Relaxed crystal structures

CsAg2I3 (Cmcm), relaxed in r2SCAN+rVV10:
{"group": "Cmcm", "cell": {"a": 11.358, "b": 13.858, "c": 5.948}, "sites": [["Cs", "4c", 0, 0.1943, 0.25], ["Ag", "8e", 0.3301, 0, 0], ["I", "4c", 0, 0.6186, 0.25], ["I", "8g", 0.205, 0.8622, 0.25]]}

CsCu2I3 (F-43m), relaxed in r2SCAN+rVV10:
{"group": "F-43m", "cell": {"a": 12.064}, "sites": [["Cs", "4c", 0.25, 0.25, 0.25], ["Cs", "4d", 0.75, 0.75, 0.75], ["Cu", "16e", 0.0753, 0.0753, 0.0753], ["I", "24f", 0.2585, 0, 0]]}

CsCu2Cl3 (Cmcm), relaxed in r2SCAN+rVV10:
{"group": "Cmcm", "cell": {"a": 9.678, "b": 11.53, "c": 5.306}, "sites": [["Cs", "4c", 0, 0.1798, 0.25], ["Cu", "8e", 0.3351, 0, 0], ["Cl", "4c", 0, 0.6112, 0.25], ["Cl", "8g", 0.2176, 0.8744, 0.25]]}

CsCu2I3 (Cmcm), relaxed in r2SCAN:
{"group": "Cmcm", "cell": {"a": 11.469, "b": 13.993, "c": 5.483}, "sites": [["Cs", "4c", 0, 0.191, 0.25], ["Cu", "8e", 0.343, 0, 0], ["I", "4c", 0, 0.6068, 0.25], ["I", "8g", 0.2221, 0.8773, 0.25]]}

KCu2I3 (Cmc21), relaxed in r2SCAN+rVV10:
{"group": "Cmc2_1", "cell": {"a": 13.908, "b": 8.133, "c": 7.227}, "sites": [["K", "4a", 0, 0.6999, 0.28], ["Cu", "8b", 0.1746, 0.1581, 0.3316], ["I", "8b", 0.2155, 0.1209, 0.6767], ["I", "4a", 0, 0.2644, 0.2705]]}

RbCu2I3 (Cmcm), relaxed in r2SCAN+rVV10:
{"group": "Cmcm", "cell": {"a": 4.23, "b": 14.863, "c": 12.72}, "sites": [["Rb", "4c", 0, 0.008, 0.25], ["Cu", "8f", 0, 0.2337, 0.0655], ["I", "4c", 0, 0.3125, 0.25], ["I", "8f", 0, 0.3742, 0.9419]]}

CsCu2I3 (I-4), relaxed in r2SCAN+rVV10:
{"group": "I-4", "cell": {"a": 8.305, "c": 12.639}, "sites": [["Cs", "2c", 0, 0.5, 0.25], ["Cs", "2d", 0, 0.5, 0.75], ["Cu", "8g", 0.1508, 0.0333, 0.072], ["I", "4e", 0, 0, 0.2489], ["I", "8g", 0.2073, 0.3132, -0.002]]}

CsAu2I3 (Cmcm), relaxed in r2SCAN+rVV10:
{"group": "Cmcm", "cell": {"a": 11.54, "b": 14.008, "c": 5.649}, "sites": [["Cs", "4c", 0, 0.1966, 0.25], ["Au", "8e", 0.307, 0, 0], ["I", "4c", 0, 0.6118, 0.25], ["I", "8g", 0.2126, 0.8513, 0.25]]}

CsCu2I3 (Cmcm), relaxed in r2SCANh:
{"group": "Cmcm", "cell": {"a": 10.189, "b": 13.518, "c": 6.282}, "sites": [["Cs", "4c", 0, 0.1654, 0.25], ["Cu", "8e", 0.3687, 0, 0], ["I", "4c", 0, 0.6238, 0.25], ["I", "8g", 0.2232, 0.8877, 0.25]]}
